Relaxed structures from a DFT study of these cases:
- isopropoxodimethylaluminium adsorbed on a full inhibitor layer of acetic acid (bound by AcOH → C2H3O2* + ½ H2; 7.4 per nm²) on bare W(110)
- the reaction [C2H3O2]* + AlMe2(OiPr) → Me* + [C2H3O2]AlMe(OiPr)* (AlMe2(OiPr) = isopropoxodimethylaluminium) at a full inhibitor layer of acetic acid (bound by AcOH → C2H3O2* + ½ H2; 7.4 per nm²) on bare W(110)
- the reaction AlMe2(OiPr) → AlMe(OiPr)* + Me* (AlMe2(OiPr) = isopropoxodimethylaluminium) at a full inhibitor layer of acetic acid (bound by AcOH → C2H3O2* + ½ H2; 7.4 per nm²) on bare W(110)
- the reaction AlMe2(OiPr) → AlC4H10O* + CH3* (AlMe2(OiPr) = isopropoxodimethylaluminium) at a full inhibitor layer of acetic acid (bound by AcOH → C2H3O2* + ½ H2; 7.4 per nm²) on bare W(110)
- isopropoxodimethylaluminium adsorbed on a full inhibitor layer of acetic acid (bound by AcOH → C2H3O2* + ½ H2; 7.4 per nm²), less one molecule per cell, on bare W(110)
- the reaction AlMe2(OiPr) → AlMe(OiPr)* + Me* (AlMe2(OiPr) = isopropoxodimethylaluminium) at a full inhibitor layer of acetic acid (bound by AcOH → C2H3O2* + ½ H2; 7.4 per nm²), less one molecule per cell, on bare W(110)
- the reaction [C2H3O2]* + AlMe2(OiPr) → Me* + [C2H3O2]AlMe(OiPr)* (AlMe2(OiPr) = isopropoxodimethylaluminium) at a full inhibitor layer of acetic acid (bound by AcOH → C2H3O2* + ½ H2; 7.4 per nm²), less one molecule per cell, on bare W(110)

They can include metastable forms and reference structures, such as a clean host or a free molecule. Learned potentials proposed many of the starting structures, and made any amorphous part.

A slab (AlC25H43O21W84), relaxed in r2SCAN+rVV10 with the first 42 atoms held:
174
Lattice="12.9382 0 0 -5.9863 11.47 0 0 0 30" pbc="T T F"
W 3.862 0.273 6
W 11.586 0.819 6
W 6.373 1.365 6
W 1.159 1.912 6
W 8.883 2.458 6
W 3.669 3.004 6
W -1.545 3.55 6
W 6.179 4.096 6
W 0.965 4.643 6
W 8.69 5.189 6
W 3.476 5.735 6
W -1.738 6.281 6
W 5.986 6.827 6
W 0.772 7.374 6
W 8.497 7.92 6
W 3.283 8.466 6
W -1.931 9.012 6
W 5.793 9.558 6
W 0.579 10.104 6
W -4.635 10.651 6
W 3.09 11.197 6
W 0 0 8.235
W 7.724 0.546 8.235
W 2.51 1.092 8.235
W 10.235 1.639 8.235
W 5.021 2.185 8.235
W -0.193 2.731 8.235
W 7.531 3.277 8.235
W 2.317 3.823 8.235
W 10.042 4.37 8.235
W 4.828 4.916 8.235
W -0.386 5.462 8.235
W 7.338 6.008 8.235
W 2.124 6.554 8.235
W -3.09 7.101 8.235
W 4.635 7.647 8.235
W -0.579 8.193 8.235
W 7.145 8.739 8.235
W 1.931 9.285 8.235
W -3.283 9.832 8.235
W 4.441 10.378 8.235
W -0.772 10.924 8.235
W 3.67 3.006 10.448
W 0.778 7.357 10.448
W 3.857 0.274 10.469
W 11.589 0.818 10.475
W 6.387 1.378 10.468
W 1.154 1.925 10.476
W 8.889 2.452 10.487
W -1.549 3.549 10.495
W 6.186 4.084 10.471
W 0.953 4.645 10.483
W 8.688 5.184 10.472
W 3.476 5.734 10.458
W -1.74 6.265 10.472
W 5.974 6.808 10.452
W 8.496 7.917 10.474
W 3.281 8.471 10.462
W -1.94 8.997 10.452
W 5.797 9.559 10.463
W 0.581 10.121 10.452
W -4.614 10.664 10.472
W 3.085 11.199 10.473
W -0.612 8.191 12.546
W 7.148 8.728 12.543
W 2.11 6.554 12.645
W -0.777 10.957 12.557
W 12.908 0.012 12.659
W 7.697 0.496 12.729
W 2.524 1.118 12.67
W 10.219 1.633 12.688
W 5.008 2.173 12.687
W -0.173 2.744 12.702
W 7.511 3.268 12.696
W 2.321 3.856 12.673
W 10.044 4.353 12.707
W 4.815 4.917 12.658
W -0.42 5.533 12.739
W 7.363 5.99 12.667
W -3.121 7.082 12.686
W 4.698 7.629 12.661
W 1.968 9.276 12.652
W 4.448 10.356 12.683
W -3.345 9.862 12.757
C -1.303 9.501 14.208
H -0.496 8.756 14.489
H -0.881 10.458 14.619
O 2.385 0.967 14.734
O 5.183 2.301 14.747
O 2.162 3.782 14.717
O 4.921 5.142 14.712
O 2.246 6.777 14.72
O 2.076 8.995 14.717
O 10.251 1.856 14.773
O 0.097 2.938 14.825
O 7.255 3.132 14.801
O 9.997 4.073 14.802
O 7.574 6.229 14.757
O -3.286 7.03 14.789
O 4.916 7.37 14.773
O 4.627 10.414 14.76
O 6.667 11.301 14.761
O 7.436 0.199 14.866
O -0.428 5.909 14.893
H -2.108 9.248 14.893
O -3.791 10.222 14.873
C 5.008 6.239 15.337
C 2.312 7.896 15.304
C 6.2 2.724 15.371
C 10.124 2.956 15.386
C 1.161 3.364 15.365
C 8.591 6.661 15.374
C 5.671 10.801 15.359
C -3.797 11.374 15.394
C -0.547 6.502 15.983
C 1.346 11.156 15.996
O -0.101 7.693 16.203
O 0.305 10.486 16.376
H 9.321 0.144 16.507
H -2.142 5.362 16.733
C 2.771 7.944 16.715
H 3.792 8.321 16.696
C 5.259 6.123 16.809
C 5.758 10.594 16.841
C 1.947 0.091 16.856
C 6.112 2.712 16.866
C 10.171 2.922 16.882
C 1.313 3.426 16.854
H 6.135 5.495 16.946
C 8.508 6.78 16.863
H 1.147 0.818 16.97
H 6.585 9.913 17.05
C 2.398 11.425 17.018
H 2.224 2.895 17.128
H 1.455 4.47 17.146
C -1.223 5.794 17.114
H 7.702 7.469 17.12
H 5.922 1.692 17.209
H 11.2 3.104 17.196
H 5.256 3.313 17.169
H 2.749 6.952 17.154
H -2.862 9.189 17.172
H 4.836 10.17 17.226
H 11.959 0.065 17.349
H 2.849 0.503 17.314
H 9.876 1.949 17.253
H 7.021 3.098 17.324
H 9.541 3.698 17.313
H 4.415 5.619 17.283
H 8.262 5.811 17.302
H 5.415 7.089 17.28
H -3.503 7.152 17.275
H 2.183 8.606 17.338
H 0.463 2.999 17.382
Al -0.28 9.103 17.37
H -4.298 10.635 17.352
H -0.592 4.979 17.461
H 8.085 0.849 17.572
H 2.467 10.614 17.74
H -1.421 6.463 17.95
C -2.123 9.24 17.969
H -2.28 10.171 18.519
H -2.348 8.436 18.679
O 0.773 9.012 18.742
H 1.177 6.388 19.039
H 2.509 7.272 19.8
C 1.451 7.01 19.895
C 0.604 8.277 19.93
H -0.453 7.977 20.042
H 1.32 6.421 20.806
H 2.013 9.474 21.028
C 0.97 9.159 21.114
H 0.343 10.051 21.125
H 0.841 8.629 22.06

A slab (AlC25H43O21W84), relaxed in r2SCAN+rVV10 with the first 42 atoms held:
174
Lattice="12.9382 0 0 -5.9863 11.47 0 0 0 30" pbc="T T F"
W 3.862 0.273 6
W 11.586 0.819 6
W 6.373 1.365 6
W 1.159 1.912 6
W 8.883 2.458 6
W 3.669 3.004 6
W -1.545 3.55 6
W 6.179 4.096 6
W 0.965 4.643 6
W 8.69 5.189 6
W 3.476 5.735 6
W -1.738 6.281 6
W 5.986 6.827 6
W 0.772 7.374 6
W 8.497 7.92 6
W 3.283 8.466 6
W -1.931 9.012 6
W 5.793 9.558 6
W 0.579 10.104 6
W -4.635 10.651 6
W 3.09 11.197 6
W 0 0 8.235
W 7.724 0.546 8.235
W 2.51 1.092 8.235
W 10.235 1.639 8.235
W 5.021 2.185 8.235
W -0.193 2.731 8.235
W 7.531 3.277 8.235
W 2.317 3.823 8.235
W 10.042 4.37 8.235
W 4.828 4.916 8.235
W -0.386 5.462 8.235
W 7.338 6.008 8.235
W 2.124 6.554 8.235
W -3.09 7.101 8.235
W 4.635 7.647 8.235
W -0.579 8.193 8.235
W 7.145 8.739 8.235
W 1.931 9.285 8.235
W -3.283 9.832 8.235
W 4.441 10.378 8.235
W -0.772 10.924 8.235
W 5.974 6.816 10.45
W 3.857 0.269 10.471
W 11.59 0.816 10.477
W 6.382 1.371 10.474
W 1.153 1.915 10.475
W 8.891 2.464 10.466
W 3.664 3.007 10.455
W -1.56 3.528 10.464
W 6.184 4.092 10.47
W 0.958 4.641 10.471
W 8.685 5.187 10.471
W 3.476 5.738 10.467
W -1.733 6.281 10.463
W 0.779 7.384 10.464
W 8.501 7.92 10.466
W 3.277 8.469 10.478
W -1.93 9.004 10.458
W 5.797 9.565 10.467
W 0.566 10.1 10.469
W -4.617 10.671 10.456
W 3.088 11.198 10.468
W 7.162 8.745 12.533
W 7.703 0.538 12.628
W -0.412 5.466 12.564
W -0.735 10.916 12.623
W -0.002 0.002 12.682
W 2.532 1.077 12.687
W 10.198 1.634 12.693
W 4.995 2.221 12.663
W -0.181 2.725 12.692
W 7.5 3.279 12.694
W 2.304 3.83 12.687
W 10.04 4.354 12.678
W 4.812 4.948 12.671
W 7.354 6.009 12.669
W 2.103 6.534 12.673
W -3.095 7.108 12.685
W 4.691 7.659 12.665
W -0.593 8.176 12.71
W 1.978 9.24 12.694
W -3.265 9.839 12.689
W 4.455 10.377 12.702
C 0.518 11.307 14.532
O 5.138 2.44 14.716
O 2.134 3.689 14.747
O 4.897 5.225 14.73
O -3.312 7.01 14.745
O 2.136 8.929 14.74
O -3.248 10.076 14.749
O 2.484 0.815 14.762
O 10.253 1.893 14.771
O 0.044 2.921 14.781
O 7.241 3.164 14.786
O 9.989 4.104 14.766
O 7.553 6.218 14.759
O 2.169 6.712 14.757
O 4.822 7.451 14.763
O -0.681 8.25 14.764
O 4.655 10.498 14.766
O 6.757 11.236 14.767
H 5.522 0.189 14.894
H 7.199 0.628 14.883
H 0.769 10.397 15.063
C 4.927 6.329 15.348
C 6.153 2.839 15.361
C 10.135 3 15.375
C 1.113 3.275 15.371
H -1.499 5.705 15.363
C 8.605 6.59 15.363
C 2.182 7.829 15.36
C 5.704 10.865 15.371
C -3.414 11.173 15.37
H 0.255 5.905 15.472
C -0.697 6.176 15.938
C -0.863 7.658 15.861
C 6.057 2.86 16.846
C 5.098 6.28 16.831
C 2.248 7.873 16.845
C 10.14 2.995 16.868
C 1.172 3.25 16.863
C 8.635 6.561 16.855
O -1.168 8.349 16.886
C 5.724 10.799 16.863
C -3.455 11.136 16.853
H -0.721 5.839 16.973
H 5.107 3.309 17.135
H 5.95 5.646 17.065
H 3.215 8.284 17.141
H 1.998 0.527 17.247
H 6.042 1.829 17.223
H 10.831 2.237 17.236
H 9.139 2.727 17.217
H 2.161 2.924 17.183
H 1.009 4.261 17.248
H 8.262 5.601 17.212
H -3.295 6.735 17.225
H 5.247 7.274 17.244
H 7.979 7.341 17.249
H 1.492 8.551 17.233
H 6.088 9.811 17.164
H -3.91 10.205 17.191
H -2.428 11.153 17.239
H 12.394 0.071 17.271
H 0.401 2.599 17.27
H 6.888 3.406 17.289
H 10.403 3.974 17.263
H 4.215 5.826 17.287
H 2.108 6.89 17.288
H 4.72 10.928 17.263
H 2.259 11.097 17.472
O -0.467 11.348 18.136
C 0.476 10.673 18.527
C 1.887 11.214 18.496
H 7.875 0.808 18.73
Al -1.018 8.325 18.69
O 0.38 9.439 18.947
O -0.441 6.718 18.994
H -3.554 8.411 19.21
H 2.544 10.669 19.171
H -0.39 4.13 19.518
H 1.821 5.396 19.501
C -2.647 8.874 19.613
H -2.788 9.957 19.574
C -0.069 6.137 20.22
H 1.894 7.032 20.179
C -0.723 4.768 20.342
H -1.809 4.862 20.285
C 1.45 6.043 20.302
H -2.606 8.597 20.672
H -0.419 6.759 21.063
H -0.463 4.28 21.284
H 1.775 5.627 21.259

A slab (AlC25H43O21W84), relaxed in r2SCAN+rVV10 with the first 42 atoms held:
174
Lattice="12.9382 0 0 -5.9863 11.47 0 0 0 30" pbc="T T F"
W 3.862 0.273 6
W 11.586 0.819 6
W 6.373 1.365 6
W 1.159 1.912 6
W 8.883 2.458 6
W 3.669 3.004 6
W -1.545 3.55 6
W 6.179 4.096 6
W 0.965 4.643 6
W 8.69 5.189 6
W 3.476 5.735 6
W -1.738 6.281 6
W 5.986 6.827 6
W 0.772 7.374 6
W 8.497 7.92 6
W 3.283 8.466 6
W -1.931 9.012 6
W 5.793 9.558 6
W 0.579 10.104 6
W -4.635 10.651 6
W 3.09 11.197 6
W 0 0 8.235
W 7.724 0.546 8.235
W 2.51 1.092 8.235
W 10.235 1.639 8.235
W 5.021 2.185 8.235
W -0.193 2.731 8.235
W 7.531 3.277 8.235
W 2.317 3.823 8.235
W 10.042 4.37 8.235
W 4.828 4.916 8.235
W -0.386 5.462 8.235
W 7.338 6.008 8.235
W 2.124 6.554 8.235
W -3.09 7.101 8.235
W 4.635 7.647 8.235
W -0.579 8.193 8.235
W 7.145 8.739 8.235
W 1.931 9.285 8.235
W -3.283 9.832 8.235
W 4.441 10.378 8.235
W -0.772 10.924 8.235
W -1.926 9.014 10.448
W 3.861 0.275 10.471
W 11.588 0.814 10.469
W 6.373 1.37 10.489
W 1.159 1.915 10.469
W 8.883 2.459 10.466
W 3.674 3.01 10.48
W -1.557 3.551 10.462
W 6.169 4.093 10.488
W 0.969 4.637 10.471
W 8.674 5.193 10.464
W 3.468 5.711 10.463
W -1.731 6.283 10.46
W 5.969 6.808 10.455
W 0.774 7.365 10.477
W 8.495 7.924 10.456
W 3.284 8.46 10.461
W 5.809 9.577 10.454
W 0.582 10.108 10.46
W -4.619 10.67 10.454
W 3.094 11.198 10.456
W 4.653 7.657 12.541
W 7.142 8.755 12.541
W -0.203 2.72 12.646
W -3.091 7.114 12.641
W 1.963 9.273 12.646
W 7.735 0.537 12.686
W 2.534 1.064 12.681
W 10.204 1.646 12.681
W 5.024 2.195 12.712
W 7.516 3.3 12.682
W 2.31 3.829 12.705
W 10.034 4.369 12.665
W -0.393 5.468 12.674
W 7.327 6.029 12.683
W 2.142 6.543 12.682
W -0.576 8.185 12.68
W -3.293 9.823 12.677
W 4.453 10.374 12.691
W -0.75 10.894 12.656
W 6.939 11.463 12.689
W 4.81 4.954 12.765
O -0.077 2.787 14.712
O 7.346 3.176 14.739
O 2.011 3.533 14.741
O 10.018 4.132 14.729
O -0.397 5.695 14.746
O 7.55 6.46 14.709
O 2.344 6.906 14.743
O -3.246 7.039 14.696
O 2.027 9.099 14.715
O -3.277 10.03 14.746
O -0.546 10.923 14.716
O 7.497 0.306 14.765
O 2.54 0.78 14.757
O 10.212 1.912 14.75
O 5.289 2.326 14.793
O -0.604 7.913 14.752
O 4.631 10.487 14.755
O 6.724 11.249 14.781
O 4.968 5.197 14.853
C 10.119 3.028 15.343
C 0.978 3.105 15.333
C 8.594 6.861 15.304
C 2.3 8.032 15.334
C 0.515 11.238 15.335
C 6.343 2.733 15.373
C -0.563 6.798 15.351
C 5.668 10.868 15.375
C -3.318 11.14 15.354
H 2.694 5.167 16.04
C 4.811 5.3 16.103
C 3.503 4.931 16.716
C 0.975 2.95 16.82
C 10.131 3.074 16.835
C -0.73 6.753 16.835
C 8.535 7.168 16.754
C 2.649 8.104 16.78
C 0.554 10.92 16.794
C -3.22 11.131 16.845
C 6.455 2.676 16.86
H 3.52 3.85 16.862
O 5.759 5.658 16.877
H 3.691 7.812 16.944
H 0.349 9.855 16.905
C 5.641 10.792 16.865
H 7.547 7.534 17.026
H -3.628 7.887 17.013
H 7.197 1.921 17.123
H 0.116 2.355 17.122
H 1.895 2.473 17.15
H -1.667 6.238 17.057
H 3.242 0.575 17.197
H 6.824 3.629 17.23
H 9.242 3.6 17.186
H 11 3.647 17.165
H 2.521 9.114 17.154
H 5.803 9.756 17.181
H -2.658 10.259 17.174
H 4.655 11.083 17.224
H 1.522 11.161 17.226
H 10.166 2.074 17.261
H 5.505 2.438 17.33
H 0.921 3.929 17.3
H 0.077 6.175 17.289
H 8.696 6.252 17.323
H -0.761 7.753 17.26
H -4.224 11.076 17.273
H 6.409 11.422 17.308
H -0.233 11.462 17.319
H 2.05 7.407 17.365
H 3.381 5.411 17.683
Al 5.747 5.761 18.763
O 4.944 7.318 18.898
H 8.246 4.967 19.067
H 3.788 3.99 19.358
H 4.284 9.844 19.424
C 7.588 5.734 19.495
H 8.13 6.683 19.455
H 5.403 3.333 19.612
C 4.807 4.252 19.655
H 2.503 8.073 19.745
H 5.949 9.526 19.939
C 4.607 7.85 20.159
C 4.899 9.343 20.177
H 2.943 6.499 20.432
C 3.142 7.571 20.477
H 7.497 5.471 20.556
H 4.758 4.506 20.722
H 5.219 7.379 20.951
H 4.679 9.783 21.152
H 2.872 7.932 21.472

A slab (AlC25H43O21W84), relaxed in r2SCAN+rVV10 with the first 42 atoms held:
174
Lattice="12.9382 0 0 -5.9863 11.47 0 0 0 30" pbc="T T F"
W 3.862 0.273 6
W 11.586 0.819 6
W 6.373 1.365 6
W 1.159 1.912 6
W 8.883 2.458 6
W 3.669 3.004 6
W -1.545 3.55 6
W 6.179 4.096 6
W 0.965 4.643 6
W 8.69 5.189 6
W 3.476 5.735 6
W -1.738 6.281 6
W 5.986 6.827 6
W 0.772 7.374 6
W 8.497 7.92 6
W 3.283 8.466 6
W -1.931 9.012 6
W 5.793 9.558 6
W 0.579 10.104 6
W -4.635 10.651 6
W 3.09 11.197 6
W 0 0 8.235
W 7.724 0.546 8.235
W 2.51 1.092 8.235
W 10.235 1.639 8.235
W 5.021 2.185 8.235
W -0.193 2.731 8.235
W 7.531 3.277 8.235
W 2.317 3.823 8.235
W 10.042 4.37 8.235
W 4.828 4.916 8.235
W -0.386 5.462 8.235
W 7.338 6.008 8.235
W 2.124 6.554 8.235
W -3.09 7.101 8.235
W 4.635 7.647 8.235
W -0.579 8.193 8.235
W 7.145 8.739 8.235
W 1.931 9.285 8.235
W -3.283 9.832 8.235
W 4.441 10.378 8.235
W -0.772 10.924 8.235
W 3.86 0.274 10.471
W 11.588 0.813 10.468
W 6.373 1.368 10.486
W 1.158 1.915 10.469
W 8.884 2.458 10.463
W 3.674 3.009 10.475
W -1.556 3.551 10.461
W 6.171 4.094 10.486
W 0.968 4.638 10.471
W 8.675 5.195 10.467
W 3.468 5.712 10.463
W -1.734 6.285 10.464
W 5.968 6.812 10.451
W 0.773 7.366 10.477
W 8.494 7.923 10.461
W 3.283 8.46 10.461
W -1.928 9.014 10.452
W 5.81 9.576 10.454
W 0.581 10.107 10.462
W -4.618 10.67 10.455
W 3.094 11.195 10.456
W 4.662 7.655 12.543
W 7.144 8.747 12.546
W -0.198 2.722 12.65
W 7.736 0.533 12.684
W 2.532 1.077 12.684
W 10.207 1.643 12.674
W 5.022 2.195 12.703
W 7.52 3.289 12.669
W 2.304 3.834 12.705
W 10.039 4.362 12.661
W 4.812 4.954 12.747
W -0.398 5.472 12.673
W 7.338 6.021 12.694
W 2.142 6.544 12.676
W -3.101 7.12 12.664
W -0.582 8.187 12.682
W 1.963 9.266 12.652
W -3.296 9.827 12.682
W 4.453 10.367 12.691
W -0.75 10.897 12.658
W 6.94 11.463 12.686
O 10.223 1.901 14.744
O -0.064 2.809 14.714
O 7.356 3.178 14.729
O 10.022 4.12 14.729
O -0.4 5.7 14.749
O 7.606 6.203 14.738
O -3.252 6.978 14.723
O 2.013 9.064 14.716
O -3.289 10.055 14.744
O -0.544 10.932 14.717
O 7.503 0.307 14.763
O 2.52 0.806 14.764
O 5.296 2.333 14.788
O 1.994 3.641 14.759
O 4.894 5.261 14.804
O 2.358 6.866 14.757
O -0.607 7.918 14.75
O 4.63 10.495 14.752
O 6.719 11.264 14.765
C 10.131 3.015 15.34
C 0.966 3.191 15.343
C 8.65 6.592 15.344
C 2.3 7.998 15.333
C 0.516 11.251 15.335
C 6.349 2.747 15.363
C -0.545 6.806 15.353
C 5.66 10.899 15.368
C -3.361 11.159 15.358
C 4.759 5.403 16.048
H 3.777 3.52 16.256
O 5.325 6.344 16.698
C 10.153 3.048 16.832
C 0.927 3.102 16.836
C 3.862 4.463 16.786
H 2.874 4.927 16.791
C 8.631 6.639 16.824
C -0.609 6.787 16.846
C 2.671 8.096 16.77
H 3.681 8.514 16.828
C 0.547 10.962 16.8
C 6.454 2.741 16.852
H 0.254 9.921 16.938
C 5.643 10.882 16.855
C -3.34 11.123 16.85
H 7.318 2.142 17.141
H 0.125 2.432 17.138
H 10.256 2.048 17.245
H 1.878 2.751 17.228
H 9.235 3.51 17.198
H 10.984 3.674 17.162
H 6.632 3.755 17.211
H 8.272 5.689 17.216
H -1.219 5.947 17.176
H -3.323 6.869 17.22
H 2.682 7.123 17.247
H 7.916 7.397 17.163
H -1.021 7.721 17.224
H 5.98 9.902 17.223
H -2.651 10.349 17.186
H -4.338 10.857 17.21
H 4.628 11.035 17.217
H 1.535 11.14 17.218
H 5.793 0.103 17.318
H 12.297 0.175 17.252
H 2.926 0.622 17.26
H 5.558 2.348 17.321
H 0.735 4.092 17.256
H 0.395 6.651 17.256
H 2.008 8.772 17.304
H 4.187 4.331 17.817
Al 5.467 6.583 18.556
O 6.332 8.119 18.584
H 7.492 4.86 18.99
H -4.199 9.096 19.135
H 2.966 5.994 19.243
C 6.508 5.109 19.397
H 6.748 10.679 19.439
H 5.952 4.169 19.486
C 3.734 6.726 19.517
H 3.27 7.715 19.458
H 8.635 7.445 19.769
C 8.303 8.474 19.921
C 6.784 8.558 19.851
H 5.207 10.022 20.018
C 6.291 9.97 20.134
H 6.689 5.431 20.431
H 3.94 6.548 20.58
H 6.376 7.908 20.648
H -4.261 8.82 20.887
H 6.547 10.278 21.151

A slab (C20H30O20W84), relaxed in r2SCAN+rVV10 with the first 42 atoms held:
154
Lattice="12.9382 0 0 -5.9863 11.47 0 0 0 25" pbc="T T F"
W 3.862 0.273 6
W 11.586 0.819 6
W 6.373 1.365 6
W 1.159 1.912 6
W 8.883 2.458 6
W 3.669 3.004 6
W -1.545 3.55 6
W 6.179 4.096 6
W 0.965 4.643 6
W 8.69 5.189 6
W 3.476 5.735 6
W -1.738 6.281 6
W 5.986 6.827 6
W 0.772 7.374 6
W 8.497 7.92 6
W 3.283 8.466 6
W -1.931 9.012 6
W 5.793 9.558 6
W 0.579 10.104 6
W -4.635 10.651 6
W 3.09 11.197 6
W 0 0 8.235
W 7.724 0.546 8.235
W 2.51 1.092 8.235
W 10.235 1.639 8.235
W 5.021 2.185 8.235
W -0.193 2.731 8.235
W 7.531 3.277 8.235
W 2.317 3.823 8.235
W 10.042 4.37 8.235
W 4.828 4.916 8.235
W -0.386 5.462 8.235
W 7.338 6.008 8.235
W 2.124 6.554 8.235
W -3.09 7.101 8.235
W 4.635 7.647 8.235
W -0.579 8.193 8.235
W 7.145 8.739 8.235
W 1.931 9.285 8.235
W -3.283 9.832 8.235
W 4.441 10.378 8.235
W -0.772 10.924 8.235
W 3.858 0.274 10.469
W 11.591 0.816 10.47
W 6.376 1.364 10.484
W 1.156 1.919 10.473
W 8.888 2.456 10.467
W 3.67 3.005 10.458
W -1.552 3.548 10.467
W 6.179 4.088 10.467
W 0.966 4.639 10.468
W 8.683 5.19 10.462
W 3.478 5.734 10.467
W -1.736 6.283 10.464
W 5.973 6.812 10.451
W 0.771 7.37 10.479
W 8.495 7.923 10.457
W 3.278 8.465 10.464
W -1.929 9.014 10.453
W 5.798 9.562 10.463
W 0.578 10.108 10.465
W -4.62 10.671 10.454
W 3.093 11.194 10.458
W 7.154 8.75 12.535
W 12.929 -0.001 12.68
W 7.736 0.534 12.686
W 2.529 1.08 12.679
W 10.218 1.647 12.677
W 5.013 2.199 12.687
W -0.179 2.725 12.679
W 7.511 3.293 12.672
W 2.317 3.837 12.687
W 10.035 4.361 12.671
W 4.811 4.935 12.679
W -0.414 5.468 12.668
W 7.345 6.012 12.657
W 2.116 6.55 12.672
W -3.11 7.114 12.656
W 4.677 7.653 12.664
W -0.592 8.191 12.68
W 1.958 9.268 12.666
W -3.293 9.831 12.685
W 4.449 10.367 12.683
W -0.756 10.901 12.663
O 7.3 3.226 14.744
O 4.885 5.222 14.749
O -0.474 5.684 14.743
O -3.299 7.012 14.737
O 1.969 9.03 14.738
O -0.554 10.966 14.727
O 7.498 0.336 14.774
O 2.516 0.822 14.758
O 10.243 1.9 14.754
O 5.235 2.382 14.77
O 0.046 2.852 14.762
O 2.108 3.706 14.751
O 9.995 4.118 14.753
O 7.53 6.299 14.758
O 2.139 6.806 14.766
O 4.792 7.454 14.768
O -0.665 7.907 14.763
O -3.294 10.067 14.763
O 4.624 10.503 14.754
O 6.724 11.258 14.777
C 8.57 6.725 15.342
C -0.657 6.782 15.344
C 2.095 7.931 15.348
C 0.496 11.312 15.344
C 6.252 2.858 15.353
C 10.109 3.008 15.351
C 1.089 3.264 15.352
C 4.879 6.333 15.353
C 5.656 10.9 15.362
C -3.361 11.182 15.357
C 6.256 2.992 16.843
C 10.11 3.013 16.847
C 1.112 3.242 16.848
C 5.002 6.301 16.845
C -0.883 6.716 16.823
C 8.506 6.959 16.822
C 2.207 7.992 16.84
C 0.491 11.108 16.826
C 5.633 10.906 16.859
C -3.332 11.183 16.853
H -1.687 6.004 17.017
H 0.135 10.098 17.027
H 6.613 3.986 17.106
H 5.993 5.928 17.101
H 7.618 7.549 17.052
H 3.024 8.667 17.099
H 12.13 0.32 17.239
H 3.015 0.671 17.224
H 9.903 2.016 17.23
H 0.628 2.337 17.217
H 2.137 3.299 17.208
H 11.097 3.329 17.195
H 9.372 3.724 17.217
H 0.554 4.104 17.223
H -3.545 7.483 17.162
H -1.145 7.695 17.219
H 6.161 10.022 17.231
H -2.706 10.368 17.212
H 4.605 10.878 17.216
H -4.349 11.028 17.225
H 1.482 11.255 17.249
H 5.765 0.324 17.288
H 6.959 2.275 17.271
H 5.261 2.829 17.254
H 4.271 5.606 17.262
H 0.014 6.347 17.323
H 2.382 7.006 17.261
H 4.874 7.292 17.273
H 1.294 8.41 17.262
H 8.417 6.006 17.351
